Relaxed structures from a DFT study of the reaction O-H* + O-SiMe2(NMe2)* → (O)2SiMe2* + HNMe2 (later ligand exchange; following O-H* + SiMe2(NMe2)2 → O-SiMe2(NMe2)* + HNMe2; the grafted Si is bonded to one O of the surface) on amorphous InGaZnO4 with 6.9 OH per nm²

They can include metastable forms and reference structures, such as a clean host or a free molecule. Learned potentials proposed many of the starting structures, and made any amorphous part.

A slab (C4Ga12H25In12NO55SiZn12), relaxed in r2SCAN+rVV10 with the first 49 atoms held:
122
Lattice="10.829 0 0 0.3179 10.7511 0 0 0 27.5" pbc="T T F"
H 6.159 1.301 6.038
H 9.985 6.903 6
O 6.706 1.677 6.732
H 1.831 8.44 6.737
O 10.09 6.826 6.95
O 8.868 9.608 7.05
H 6.772 5.285 7.134
O 2.513 8.651 7.381
H 3.297 10.146 7.561
Zn 3.717 7.121 7.902
Zn 6.086 3.032 8.03
O 6.423 4.947 7.963
O 2.601 5.678 8.016
In 7.698 0.346 8.124
Zn 0.766 6.134 8.088
Ga 9.493 8.29 8.071
O 3.888 10.652 8.162
O 5.386 7.717 8.442
O 4.489 2.702 9.114
O 0.259 7.92 9.051
O 1.716 3.176 9.243
Zn 1.709 9.127 9.236
Ga 4.83 9.322 9.173
O 7.258 2.042 9.269
In 2.622 1.39 9.402
H 9.552 5.044 9.396
O 10.501 5.272 9.447
O 6.345 10.305 9.376
O 8.415 7.617 9.45
In 3.377 4.463 9.578
In 6.727 6.307 9.645
O 9.246 10.389 9.787
O 0.994 0.127 9.881
O 3.435 8.629 10.243
In 5.629 1.426 10.6
O 8.09 4.944 10.619
O 4.987 5.459 10.582
Ga 10.218 0.599 10.681
O 9.913 2.411 10.734
Zn 8.079 2.971 10.749
In 10.23 7.105 10.838
In 7.68 9.351 10.783
In 0.573 3.853 10.89
O 3.678 0.929 11.12
O 2.184 5.177 11.183
Zn 4.381 7.154 11.381
O 6.287 7.765 11.385
O 6.467 2.804 11.964
Zn 2.419 8.977 11.968
O 0.554 8.507 11.892
O 6.59 0.075 11.965
O 1.537 2.357 12.124
O 10.402 5.542 12.209
Zn 5.675 4.57 12.281
Ga 8.681 4.986 12.438
O 9.98 0.344 12.532
O 8.748 8.319 12.493
Ga 2.897 1.188 12.862
O 3.313 7.324 12.912
Ga 7.08 7.543 13.068
Ga 10.274 9.342 13.105
O 8.912 3.298 13.173
O 7.178 5.719 13.214
In 2.319 5.437 13.279
O 3.032 10.112 13.322
In 10.767 2.189 13.473
In 6.568 1.265 13.588
O 4.263 4.588 13.637
O 4.472 1.634 13.848
O 5.999 8.441 14.223
Zn 4.077 8.632 14.178
O 1.642 1.35 14.474
O 1.02 4.073 14.531
Ga 4.739 3.223 14.743
O 1.308 6.616 14.809
O 10.75 9.589 14.873
O 7.447 0.002 15.02
O 6.615 2.947 15.011
Ga 8.408 3.391 14.979
Zn 1.842 10.324 15.208
H 1.819 7.315 15.269
O 9.707 2.131 15.435
O 9.146 5.011 15.409
Ga 6.899 9.249 15.63
Zn 9.214 0.327 15.737
Ga 0.222 5.369 15.725
O 2.852 8.735 15.737
H 4.944 5.932 15.753
O 8.182 7.986 15.984
In 1.648 2.61 16.106
O 3.721 3.13 16.279
Zn 10.18 8.454 16.364
H 3.357 8.869 16.548
Ga 8.493 6.288 16.601
C 4.719 6.338 16.745
H 4.908 7.413 16.72
H 3.649 6.193 16.928
O 5.641 9.593 16.901
O 1.457 0.736 17.046
O 10.3 6.659 16.976
H 5.47 10.538 16.964
H 4.23 3.494 17.091
O 0.944 4.29 17.176
O 9.992 10.137 17.404
H 0.66 0.529 17.553
O 7.312 5.417 17.633
H 6.848 2.889 17.886
H 0.437 4.31 17.991
Si 5.762 5.59 18.081
H 9.323 10.102 18.094
N 5.111 3.958 18.383
H 5.533 1.908 18.56
C 6.056 2.869 18.633
H 3.268 4.696 19.093
H 3.48 2.949 19.253
C 3.993 3.914 19.331
H 6.055 7.617 19.41
H 6.51 2.93 19.631
C 5.654 6.622 19.628
H 4.627 6.758 19.973
H 4.319 4.043 20.37
H 6.236 6.195 20.447

A slab (C4Ga12H25In12NO55SiZn12), relaxed in r2SCAN+rVV10 with the first 49 atoms held:
122
Lattice="10.829 0 0 0.3179 10.7511 0 0 0 27.5" pbc="T T F"
H 6.159 1.301 6.038
H 9.985 6.903 6
O 6.706 1.677 6.732
H 1.831 8.44 6.737
O 10.09 6.826 6.95
O 8.868 9.608 7.05
H 6.772 5.285 7.134
O 2.513 8.651 7.381
H 3.297 10.146 7.561
Zn 3.717 7.121 7.902
Zn 6.086 3.032 8.03
O 6.423 4.947 7.963
O 2.601 5.678 8.016
In 7.698 0.346 8.124
Zn 0.766 6.134 8.088
Ga 9.493 8.29 8.071
O 3.888 10.652 8.162
O 5.386 7.717 8.442
O 4.489 2.702 9.114
O 0.259 7.92 9.051
O 1.716 3.176 9.243
Zn 1.709 9.127 9.236
Ga 4.83 9.322 9.173
O 7.258 2.042 9.269
In 2.622 1.39 9.402
H 9.552 5.044 9.396
O 10.501 5.272 9.447
O 6.345 10.305 9.376
O 8.415 7.617 9.45
In 3.377 4.463 9.578
In 6.727 6.307 9.645
O 9.246 10.389 9.787
O 0.994 0.127 9.881
O 3.435 8.629 10.243
In 5.629 1.426 10.6
O 8.09 4.944 10.619
O 4.987 5.459 10.582
Ga 10.218 0.599 10.681
O 9.913 2.411 10.734
Zn 8.079 2.971 10.749
In 10.23 7.105 10.838
In 7.68 9.351 10.783
In 0.573 3.853 10.89
O 3.678 0.929 11.12
O 2.184 5.177 11.183
Zn 4.381 7.154 11.381
O 6.287 7.765 11.385
O 6.467 2.804 11.964
Zn 2.419 8.977 11.968
O 0.558 8.504 11.891
O 6.579 0.071 11.971
O 1.536 2.357 12.122
O 10.406 5.543 12.212
Zn 5.677 4.573 12.287
Ga 8.686 4.984 12.436
O 9.977 0.34 12.53
O 8.755 8.321 12.481
Ga 2.894 1.192 12.864
O 3.3 7.323 12.903
Ga 7.091 7.543 13.069
Ga 10.281 9.338 13.103
O 8.914 3.289 13.157
O 7.187 5.719 13.214
In 2.318 5.436 13.279
O 3.037 10.112 13.322
In 10.765 2.178 13.468
In 6.538 1.265 13.592
O 4.271 4.617 13.651
O 4.45 1.661 13.869
O 5.987 8.434 14.21
Zn 4.078 8.624 14.161
O 1.639 1.34 14.469
O 1.026 4.071 14.526
Ga 4.735 3.252 14.761
O 1.324 6.607 14.839
O 10.779 9.597 14.865
O 7.411 0.026 15.049
O 6.608 2.952 14.998
Ga 8.402 3.372 14.959
Zn 1.874 10.307 15.216
H 1.844 7.296 15.304
O 9.699 2.117 15.423
O 9.154 4.988 15.379
Ga 6.897 9.235 15.611
Zn 9.202 0.313 15.727
Ga 0.214 5.353 15.72
O 8.25 8.003 15.783
O 2.914 8.72 15.758
In 1.66 2.601 16.093
O 3.714 3.188 16.305
Zn 10.208 8.445 16.336
Ga 8.466 6.324 16.47
H 3.482 8.885 16.524
H 4.699 6.401 16.566
O 5.655 9.46 16.92
O 1.471 0.725 17.036
H 4.041 3.854 17.02
O 10.261 6.647 16.959
O 0.891 4.252 17.176
H 3.057 6.127 17.185
H 5.568 10.388 17.157
O 7.055 5.641 17.312
O 9.987 10.116 17.389
H 0.672 0.516 17.54
H 6.578 2.602 17.513
C 4.111 6.214 17.465
H 0.332 4.231 17.957
N 4.549 4.961 18.099
H 4.219 7.081 18.13
H 9.326 10.077 18.085
C 6.727 3.04 18.504
Si 6.282 4.85 18.477
H 7.778 2.909 18.779
H 2.657 4.504 18.894
H 6.13 2.471 19.221
C 3.685 4.633 19.24
H 4.011 3.7 19.705
H 3.691 5.422 20.004
C 6.618 5.649 20.13
H 6.267 6.684 20.136
H 7.694 5.668 20.322
H 6.144 5.125 20.963

A slab (C4Ga12H25In12NO55SiZn12), relaxed in r2SCAN+rVV10 with the first 49 atoms held:
122
Lattice="10.829 0 0 0.3179 10.7511 0 0 0 27.5" pbc="T T F"
H 6.159 1.301 6.038
H 9.985 6.903 6
O 6.706 1.677 6.732
H 1.831 8.44 6.737
O 10.09 6.826 6.95
O 8.868 9.608 7.05
H 6.772 5.285 7.134
O 2.513 8.651 7.381
H 3.297 10.146 7.561
Zn 3.717 7.121 7.902
Zn 6.086 3.032 8.03
O 6.423 4.947 7.963
O 2.601 5.678 8.016
In 7.698 0.346 8.124
Zn 0.766 6.134 8.088
Ga 9.493 8.29 8.071
O 3.888 10.652 8.162
O 5.386 7.717 8.442
O 4.489 2.702 9.114
O 0.259 7.92 9.051
O 1.716 3.176 9.243
Zn 1.709 9.127 9.236
Ga 4.83 9.322 9.173
O 7.258 2.042 9.269
In 2.622 1.39 9.402
H 9.552 5.044 9.396
O 10.501 5.272 9.447
O 6.345 10.305 9.376
O 8.415 7.617 9.45
In 3.377 4.463 9.578
In 6.727 6.307 9.645
O 9.246 10.389 9.787
O 0.994 0.127 9.881
O 3.435 8.629 10.243
In 5.629 1.426 10.6
O 8.09 4.944 10.619
O 4.987 5.459 10.582
Ga 10.218 0.599 10.681
O 9.913 2.411 10.734
Zn 8.079 2.971 10.749
In 10.23 7.105 10.838
In 7.68 9.351 10.783
In 0.573 3.853 10.89
O 3.678 0.929 11.12
O 2.184 5.177 11.183
Zn 4.381 7.154 11.381
O 6.287 7.765 11.385
O 6.467 2.804 11.964
Zn 2.419 8.977 11.968
O 0.553 8.506 11.893
O 6.591 0.076 11.965
O 1.537 2.358 12.124
O 10.402 5.542 12.21
Zn 5.674 4.57 12.281
Ga 8.681 4.987 12.438
O 9.981 0.344 12.532
O 8.748 8.319 12.494
Ga 2.896 1.188 12.862
O 3.312 7.324 12.912
Ga 7.079 7.542 13.068
Ga 10.274 9.342 13.105
O 8.913 3.298 13.173
O 7.178 5.718 13.215
In 2.317 5.438 13.279
O 3.03 10.112 13.323
In 10.767 2.19 13.473
In 6.567 1.265 13.589
O 4.262 4.591 13.637
O 4.471 1.637 13.845
O 5.997 8.437 14.224
Zn 4.075 8.63 14.181
O 1.641 1.35 14.475
O 1.02 4.074 14.532
Ga 4.738 3.226 14.742
O 1.303 6.618 14.808
O 10.749 9.59 14.874
O 7.442 0.002 15.025
O 6.614 2.95 15.008
Ga 8.407 3.392 14.978
Zn 1.842 10.323 15.21
H 1.818 7.312 15.272
O 9.705 2.13 15.435
O 9.143 5.013 15.408
Ga 6.894 9.247 15.63
Zn 9.211 0.327 15.736
Ga 0.219 5.368 15.724
O 2.853 8.735 15.74
H 4.93 5.952 15.79
O 8.179 7.988 15.987
In 1.646 2.61 16.106
O 3.72 3.135 16.278
Zn 10.181 8.454 16.364
H 3.368 8.874 16.545
Ga 8.491 6.289 16.602
C 4.712 6.344 16.789
H 4.901 7.42 16.78
O 5.622 9.59 16.891
O 1.462 0.736 17.047
H 3.644 6.196 16.978
O 10.299 6.659 16.976
H 5.463 10.536 16.97
H 4.233 3.488 17.09
O 0.935 4.286 17.176
O 9.994 10.138 17.404
H 0.667 0.527 17.557
O 7.316 5.418 17.64
H 6.88 2.898 17.867
H 0.427 4.305 17.991
Si 5.77 5.576 18.102
H 9.332 10.104 18.1
N 5.131 3.936 18.384
H 5.569 1.885 18.499
C 6.083 2.847 18.606
H 3.291 4.653 19.124
H 3.511 2.903 19.248
C 4.02 3.869 19.339
H 6.068 7.578 19.472
H 6.528 2.881 19.61
C 5.67 6.579 19.67
H 4.646 6.705 20.026
H 4.356 3.979 20.379
H 6.259 6.136 20.476

A slab (C4Ga12H25In12NO55SiZn12), relaxed in r2SCAN+rVV10 with the first 49 atoms held:
122
Lattice="10.829 0 0 0.3179 10.7511 0 0 0 27.5" pbc="T T F"
H 6.159 1.301 6.038
H 9.985 6.903 6
O 6.706 1.677 6.732
H 1.832 8.44 6.737
O 10.09 6.826 6.95
O 8.868 9.608 7.05
H 6.772 5.285 7.134
O 2.513 8.651 7.381
H 3.297 10.146 7.561
Zn 3.717 7.121 7.902
Zn 6.086 3.032 8.03
O 6.423 4.947 7.963
O 2.601 5.678 8.016
In 7.698 0.346 8.124
Zn 0.766 6.134 8.088
Ga 9.493 8.29 8.071
O 3.888 10.652 8.162
O 5.386 7.717 8.442
O 4.489 2.702 9.114
O 0.259 7.92 9.051
O 1.716 3.176 9.243
Zn 1.709 9.127 9.236
Ga 4.83 9.322 9.173
O 7.258 2.042 9.269
In 2.622 1.39 9.402
H 9.552 5.044 9.396
O 10.501 5.272 9.447
O 8.415 7.617 9.45
O 6.345 10.305 9.376
In 3.377 4.463 9.578
In 6.727 6.307 9.645
O 9.246 10.39 9.787
O 0.994 0.127 9.881
O 3.435 8.628 10.243
In 5.629 1.426 10.6
O 8.09 4.944 10.619
O 4.987 5.459 10.582
Ga 10.218 0.599 10.681
O 9.913 2.411 10.734
Zn 8.079 2.971 10.749
In 10.23 7.105 10.838
In 7.68 9.351 10.783
In 0.573 3.853 10.89
O 3.678 0.929 11.12
O 2.184 5.177 11.183
Zn 4.381 7.154 11.381
O 6.286 7.765 11.385
O 6.467 2.804 11.964
Zn 2.419 8.978 11.968
O 0.557 8.504 11.89
O 6.579 0.071 11.971
O 1.536 2.358 12.124
O 10.407 5.545 12.212
Zn 5.68 4.574 12.287
Ga 8.687 4.986 12.435
O 9.977 0.341 12.53
O 8.754 8.323 12.482
Ga 2.892 1.191 12.863
O 3.298 7.322 12.903
Ga 7.091 7.544 13.071
Ga 10.281 9.339 13.102
O 8.917 3.292 13.157
O 7.188 5.719 13.215
In 2.317 5.435 13.279
O 3.036 10.112 13.323
In 10.766 2.178 13.471
In 6.533 1.261 13.593
O 4.27 4.617 13.649
O 4.448 1.662 13.867
O 5.985 8.433 14.211
Zn 4.076 8.621 14.162
O 1.64 1.339 14.471
O 1.023 4.069 14.529
Ga 4.735 3.253 14.759
O 1.327 6.603 14.842
O 10.777 9.597 14.865
O 6.607 2.952 14.995
Ga 8.401 3.37 14.956
O 7.404 0.024 15.053
Zn 1.873 10.307 15.217
H 1.843 7.295 15.305
O 9.695 2.113 15.421
O 9.151 4.983 15.39
Ga 6.894 9.23 15.614
Zn 9.196 0.312 15.727
Ga 0.213 5.351 15.724
O 8.25 8 15.779
O 2.91 8.719 15.758
In 1.664 2.601 16.095
O 3.717 3.189 16.303
Zn 10.207 8.444 16.333
Ga 8.466 6.324 16.475
H 3.479 8.884 16.524
H 4.696 6.403 16.603
O 5.65 9.448 16.922
O 1.473 0.726 17.04
H 4.051 3.849 17.024
O 10.262 6.648 16.959
O 0.895 4.252 17.178
H 3.056 6.103 17.218
H 5.575 10.372 17.177
O 7.055 5.661 17.332
O 9.986 10.115 17.388
H 0.671 0.52 17.539
H 6.575 2.592 17.483
C 4.109 6.196 17.498
H 0.342 4.235 17.964
N 4.559 4.935 18.11
H 9.331 10.079 18.089
H 4.211 7.052 18.178
C 6.764 3.028 18.469
Si 6.296 4.832 18.481
H 7.83 2.913 18.691
H 2.673 4.454 18.902
H 6.214 2.445 19.212
C 3.702 4.577 19.247
H 4.032 3.634 19.687
H 3.709 5.348 20.029
C 6.625 5.596 20.151
H 6.261 6.626 20.185
H 7.701 5.624 20.343
H 6.159 5.044 20.97

A slab (C4Ga12H25In12NO55SiZn12), relaxed in r2SCAN+rVV10 with the first 49 atoms held:
122
Lattice="10.829 0 0 0.3179 10.7511 0 0 0 30" pbc="T T F"
H 6.159 1.301 6.038
H 9.985 6.903 6
O 6.706 1.677 6.732
H 1.831 8.44 6.737
O 10.09 6.826 6.95
O 8.868 9.608 7.05
H 6.772 5.285 7.134
O 2.513 8.651 7.381
H 3.297 10.146 7.561
Zn 3.717 7.121 7.902
Zn 6.086 3.032 8.03
O 6.423 4.947 7.963
O 2.601 5.678 8.016
In 7.698 0.346 8.124
Zn 0.766 6.134 8.088
Ga 9.493 8.29 8.071
O 3.888 10.652 8.162
O 5.386 7.717 8.442
O 4.489 2.702 9.114
O 0.259 7.92 9.051
O 1.716 3.176 9.243
Zn 1.709 9.127 9.236
Ga 4.83 9.322 9.173
O 7.258 2.042 9.269
In 2.622 1.39 9.402
H 9.552 5.044 9.396
O 10.501 5.272 9.447
O 6.345 10.305 9.376
O 8.415 7.617 9.45
In 3.377 4.463 9.578
In 6.727 6.307 9.645
O 9.246 10.389 9.787
O 0.994 0.127 9.881
O 3.435 8.629 10.243
In 5.629 1.426 10.6
O 8.09 4.944 10.619
O 4.987 5.459 10.582
Ga 10.218 0.599 10.681
O 9.913 2.411 10.734
Zn 8.079 2.971 10.749
In 10.23 7.105 10.838
In 7.68 9.351 10.783
In 0.573 3.853 10.89
O 3.678 0.929 11.12
O 2.184 5.177 11.183
Zn 4.381 7.154 11.381
O 6.287 7.765 11.385
O 6.467 2.804 11.964
Zn 2.419 8.977 11.968
O 0.554 8.507 11.892
O 6.589 0.075 11.965
O 1.537 2.357 12.123
O 10.401 5.541 12.209
Zn 5.674 4.57 12.281
Ga 8.681 4.986 12.438
O 9.981 0.344 12.532
O 8.749 8.319 12.493
Ga 2.896 1.188 12.863
O 3.314 7.324 12.912
Ga 7.08 7.543 13.067
Ga 10.275 9.342 13.105
O 8.912 3.297 13.173
O 7.178 5.718 13.215
In 2.319 5.437 13.279
O 3.032 10.112 13.322
In 10.768 2.19 13.472
In 6.568 1.265 13.589
O 4.263 4.589 13.638
O 4.472 1.636 13.846
O 5.999 8.441 14.224
Zn 4.078 8.633 14.179
O 1.642 1.351 14.473
O 1.022 4.073 14.53
Ga 4.739 3.223 14.743
O 1.306 6.618 14.807
O 10.75 9.589 14.874
O 7.448 0.001 15.02
O 6.615 2.948 15.009
Ga 8.409 3.391 14.979
Zn 1.84 10.324 15.209
H 1.818 7.315 15.268
O 9.708 2.131 15.436
O 9.147 5.013 15.405
Ga 6.9 9.248 15.63
Zn 9.215 0.328 15.736
Ga 0.222 5.369 15.723
O 2.852 8.735 15.736
H 4.932 5.939 15.763
O 8.183 7.986 15.984
In 1.647 2.61 16.106
O 3.721 3.132 16.279
Zn 10.179 8.454 16.365
H 3.357 8.869 16.548
Ga 8.493 6.287 16.598
H 4.905 7.417 16.735
C 4.714 6.343 16.758
H 3.646 6.199 16.947
O 5.641 9.592 16.9
O 1.456 0.735 17.045
O 10.3 6.658 16.976
H 5.478 10.538 16.972
H 4.23 3.495 17.092
O 0.943 4.29 17.173
O 9.993 10.137 17.404
H 0.66 0.528 17.553
O 7.311 5.41 17.625
H 6.849 2.886 17.89
H 0.437 4.312 17.99
Si 5.765 5.587 18.084
H 9.327 10.103 18.096
N 5.112 3.956 18.385
H 5.532 1.906 18.561
C 6.055 2.865 18.636
H 3.272 4.7 19.095
H 3.478 2.952 19.254
C 3.994 3.916 19.333
H 6.076 7.608 19.418
H 6.508 2.926 19.635
C 5.673 6.614 19.635
H 4.65 6.753 19.99
H 4.32 4.043 20.373
H 6.261 6.181 20.448

A slab (C2Ga12H18In12O55SiZn12), relaxed in r2SCAN+rVV10 with the first 49 atoms held:
112
Lattice="10.829 0 0 0.3179 10.7511 0 0 0 30" pbc="T T F"
H 6.159 1.301 6.038
H 9.985 6.903 6
O 6.706 1.677 6.732
H 1.831 8.44 6.737
O 10.09 6.826 6.95
O 8.868 9.608 7.05
H 6.772 5.285 7.134
O 2.513 8.651 7.381
H 3.297 10.146 7.561
Zn 3.717 7.121 7.902
Zn 6.086 3.032 8.03
O 6.423 4.947 7.963
O 2.601 5.678 8.016
In 7.698 0.346 8.124
Zn 0.766 6.134 8.088
Ga 9.493 8.29 8.071
O 3.888 10.652 8.162
O 5.386 7.717 8.442
O 4.489 2.702 9.114
O 0.259 7.92 9.051
O 1.716 3.176 9.243
Zn 1.709 9.127 9.236
Ga 4.83 9.322 9.173
O 7.258 2.042 9.269
In 2.622 1.39 9.402
H 9.552 5.044 9.396
O 10.501 5.272 9.447
O 6.345 10.305 9.376
O 8.415 7.617 9.45
In 3.377 4.463 9.578
In 6.727 6.307 9.645
O 9.246 10.389 9.787
O 0.994 0.127 9.881
O 3.435 8.629 10.243
In 5.629 1.426 10.6
O 8.09 4.944 10.619
O 4.987 5.459 10.582
Ga 10.218 0.599 10.681
O 9.913 2.411 10.734
Zn 8.079 2.971 10.749
In 10.23 7.105 10.838
In 7.68 9.351 10.783
In 0.573 3.853 10.89
O 3.678 0.929 11.12
O 2.184 5.177 11.183
Zn 4.381 7.154 11.381
O 6.287 7.765 11.385
O 6.467 2.804 11.964
Zn 2.419 8.977 11.968
O 0.567 8.504 11.879
O 6.59 0.078 11.977
O 1.53 2.361 12.118
O 10.403 5.542 12.214
Zn 5.681 4.574 12.287
Ga 8.68 4.984 12.431
O 8.772 8.321 12.423
O 9.954 0.345 12.518
Ga 2.884 1.196 12.857
O 3.295 7.321 12.902
Ga 7.131 7.546 13.09
Ga 10.274 9.338 13.071
O 8.914 3.315 13.2
O 7.187 5.716 13.218
In 2.306 5.43 13.274
O 3.035 10.116 13.319
In 10.742 2.173 13.448
In 6.506 1.226 13.623
O 4.264 4.617 13.655
O 4.43 1.652 13.882
Zn 4.088 8.625 14.141
O 5.986 8.485 14.169
O 1.628 1.347 14.452
O 0.952 4.061 14.533
Ga 4.721 3.243 14.756
O 1.353 6.577 14.841
O 10.795 9.64 14.812
O 6.587 2.93 15.005
Ga 8.387 3.347 14.996
O 7.66 10.746 15.129
Zn 1.869 10.31 15.174
H 1.882 7.271 15.288
O 8.392 7.872 15.349
O 9.698 2.077 15.421
O 9.111 4.895 15.617
Ga 7.009 9.097 15.588
Zn 9.16 0.294 15.743
O 2.903 8.725 15.728
Ga 0.22 5.344 15.756
In 1.516 2.563 16.096
H 4.557 6.159 16.231
Zn 10.3 8.418 16.197
O 3.607 3.224 16.263
Ga 8.519 6.407 16.489
H 3.37 8.833 16.563
H 3.621 4.067 16.738
O 10.334 6.691 16.926
O 1.389 0.679 17.009
O 6.104 8.773 17.119
O 0.976 4.279 17.195
C 4.477 6.347 17.309
O 9.906 10.004 17.338
H 0.617 0.446 17.541
H 3.494 6.774 17.513
O 7.233 6.363 17.711
H 4.546 5.392 17.843
Si 5.945 7.353 17.917
H 0.508 4.325 18.033
H 9.241 9.909 18.025
C 5.743 7.725 19.725
H 4.88 8.372 19.898
H 6.625 8.237 20.115
H 5.604 6.81 20.305

A slab (C2Ga12H18In12O55SiZn12), relaxed in r2SCAN+rVV10 with the first 49 atoms held:
112
Lattice="10.829 0 0 0.3179 10.7511 0 0 0 30" pbc="T T F"
H 6.159 1.301 6.038
H 9.985 6.903 6
O 6.706 1.677 6.732
H 1.832 8.44 6.737
O 10.09 6.826 6.95
O 8.868 9.608 7.05
H 6.772 5.285 7.134
O 2.513 8.651 7.381
H 3.297 10.146 7.561
Zn 3.717 7.121 7.902
Zn 6.086 3.032 8.03
O 6.423 4.947 7.963
O 2.601 5.678 8.016
In 7.698 0.346 8.124
Zn 0.766 6.134 8.088
Ga 9.493 8.29 8.071
O 3.888 10.652 8.162
O 5.386 7.717 8.442
O 4.489 2.702 9.114
O 0.259 7.92 9.051
O 1.716 3.176 9.243
Zn 1.709 9.127 9.236
Ga 4.83 9.322 9.173
O 7.258 2.042 9.269
In 2.622 1.39 9.402
H 9.552 5.044 9.396
O 10.501 5.272 9.447
O 8.415 7.617 9.45
O 6.345 10.305 9.376
In 3.377 4.463 9.578
In 6.727 6.307 9.645
O 9.246 10.39 9.787
O 0.994 0.127 9.881
O 3.435 8.628 10.243
In 5.629 1.426 10.6
O 8.09 4.944 10.619
O 4.987 5.459 10.582
Ga 10.218 0.599 10.681
O 9.913 2.411 10.734
Zn 8.079 2.971 10.749
In 10.23 7.105 10.838
In 7.68 9.351 10.783
In 0.573 3.853 10.89
O 3.678 0.929 11.12
O 2.184 5.177 11.183
Zn 4.381 7.154 11.381
O 6.286 7.765 11.385
O 6.467 2.804 11.964
Zn 2.419 8.978 11.968
O 0.568 8.503 11.879
O 6.59 0.079 11.976
O 1.531 2.36 12.118
O 10.403 5.542 12.214
Zn 5.682 4.575 12.287
Ga 8.68 4.984 12.431
O 8.773 8.321 12.42
O 9.956 0.345 12.518
Ga 2.883 1.197 12.856
O 3.293 7.321 12.901
Ga 7.133 7.548 13.093
Ga 10.275 9.337 13.069
O 8.913 3.312 13.194
O 7.187 5.717 13.218
In 2.305 5.431 13.273
O 3.033 10.117 13.319
In 10.743 2.174 13.448
In 6.502 1.224 13.623
O 4.265 4.621 13.656
O 4.427 1.654 13.884
Zn 4.084 8.626 14.141
O 5.981 8.489 14.166
O 1.628 1.348 14.453
O 0.955 4.06 14.531
Ga 4.722 3.247 14.756
O 1.348 6.578 14.838
O 10.793 9.639 14.812
O 6.586 2.929 15.005
Ga 8.386 3.343 14.99
O 7.654 10.747 15.132
Zn 1.865 10.312 15.175
H 1.877 7.272 15.286
O 8.384 7.872 15.331
O 9.696 2.075 15.418
O 9.113 4.894 15.598
Ga 7.004 9.097 15.586
Zn 9.156 0.293 15.74
O 2.896 8.724 15.725
Ga 0.217 5.344 15.752
In 1.521 2.566 16.096
Zn 10.296 8.417 16.196
O 3.61 3.229 16.265
H 4.478 6.183 16.286
Ga 8.509 6.403 16.465
H 3.36 8.825 16.563
H 3.623 4.07 16.743
O 10.32 6.689 16.919
O 1.39 0.683 17.01
O 6.107 8.766 17.12
O 0.972 4.281 17.192
O 9.904 10.003 17.335
C 4.438 6.372 17.366
H 0.616 0.453 17.542
H 3.471 6.818 17.604
O 7.201 6.327 17.661
H 4.503 5.415 17.897
Si 5.946 7.347 17.921
H 0.502 4.324 18.03
H 9.241 9.912 18.024
C 5.822 7.718 19.737
H 4.982 8.385 19.946
H 6.73 8.207 20.095
H 5.683 6.804 20.318

A slab (C2Ga12H18In12O55SiZn12), relaxed in r2SCAN+rVV10 with the first 49 atoms held:
112
Lattice="10.829 0 0 0.3179 10.7511 0 0 0 30" pbc="T T F"
H 6.159 1.301 6.038
H 9.985 6.903 6
O 6.706 1.677 6.732
H 1.831 8.44 6.737
O 10.09 6.826 6.95
O 8.868 9.608 7.05
H 6.772 5.285 7.134
O 2.513 8.651 7.381
H 3.297 10.146 7.561
Zn 3.717 7.121 7.902
Zn 6.086 3.032 8.03
O 6.423 4.947 7.963
O 2.601 5.678 8.016
In 7.698 0.346 8.124
Zn 0.766 6.134 8.088
Ga 9.493 8.29 8.071
O 3.888 10.652 8.162
O 5.386 7.717 8.442
O 4.489 2.702 9.114
O 0.259 7.92 9.051
O 1.716 3.176 9.243
Zn 1.709 9.127 9.236
Ga 4.83 9.322 9.173
O 7.258 2.042 9.269
In 2.622 1.39 9.402
H 9.552 5.044 9.396
O 10.501 5.272 9.447
O 6.345 10.305 9.376
O 8.415 7.617 9.45
In 3.377 4.463 9.578
In 6.727 6.307 9.645
O 9.246 10.389 9.787
O 0.994 0.127 9.881
O 3.435 8.629 10.243
In 5.629 1.426 10.6
O 8.09 4.944 10.619
O 4.987 5.459 10.582
Ga 10.218 0.599 10.681
O 9.913 2.411 10.734
Zn 8.079 2.971 10.749
In 10.23 7.105 10.838
In 7.68 9.351 10.783
In 0.573 3.853 10.89
O 3.678 0.929 11.12
O 2.184 5.177 11.183
Zn 4.381 7.154 11.381
O 6.287 7.765 11.385
O 6.467 2.804 11.964
Zn 2.419 8.977 11.968
O 0.559 8.503 11.885
O 6.547 0.068 11.967
Zn 5.735 4.6 12.205
O 10.434 5.546 12.216
O 1.535 2.366 12.268
Ga 8.712 4.982 12.446
O 8.752 8.33 12.433
O 10.034 0.345 12.539
Ga 2.916 1.239 12.833
O 3.242 7.356 12.891
O 8.972 3.258 13.081
Ga 7.105 7.566 13.134
Ga 10.252 9.339 13.07
O 7.192 5.722 13.192
In 2.247 5.485 13.273
O 2.907 10.204 13.33
O 4.243 4.684 13.463
In 6.418 1.205 13.609
In 10.799 2.145 13.634
O 4.346 1.769 13.946
O 5.853 8.569 14.057
Zn 3.977 8.622 14.183
Ga 4.835 3.447 14.634
O 1.129 4.11 14.595
Ga 8.362 3.296 14.848
O 1.111 6.685 14.823
O 1.489 1.36 14.898
O 6.598 2.902 14.905
O 10.674 9.551 14.858
Zn 1.751 10.243 15.03
O 7.601 10.739 15.068
O 9.119 4.915 15.196
H 1.661 7.312 15.332
O 8.041 7.804 15.274
O 9.555 2.042 15.414
Ga 6.791 9.174 15.532
Ga 10.92 5.359 15.74
Zn 9.07 0.281 15.787
O 2.804 8.761 15.753
Ga 8.141 6.17 16.148
In 2.074 2.899 16.17
Zn 9.96 8.301 16.17
O 4.193 3.973 16.274
H 3.342 8.945 16.535
O 6.549 5.434 16.579
O 9.855 6.565 16.896
O 5.699 9.196 16.973
H 3.734 6.791 17.094
O 0.912 4.414 17.157
Si 5.205 4.851 17.309
O 9.605 9.861 17.296
H 5.6 10.088 17.322
O 2.686 1.655 17.632
C 4.15 6.236 17.939
H 8.986 9.839 18.027
H 3.39 2.062 18.145
H 0.573 4.483 18.052
H 6.242 2.802 18.2
H 3.311 5.856 18.527
H 4.719 6.943 18.546
C 5.74 3.666 18.644
H 4.896 3.303 19.236
H 6.44 4.143 19.334
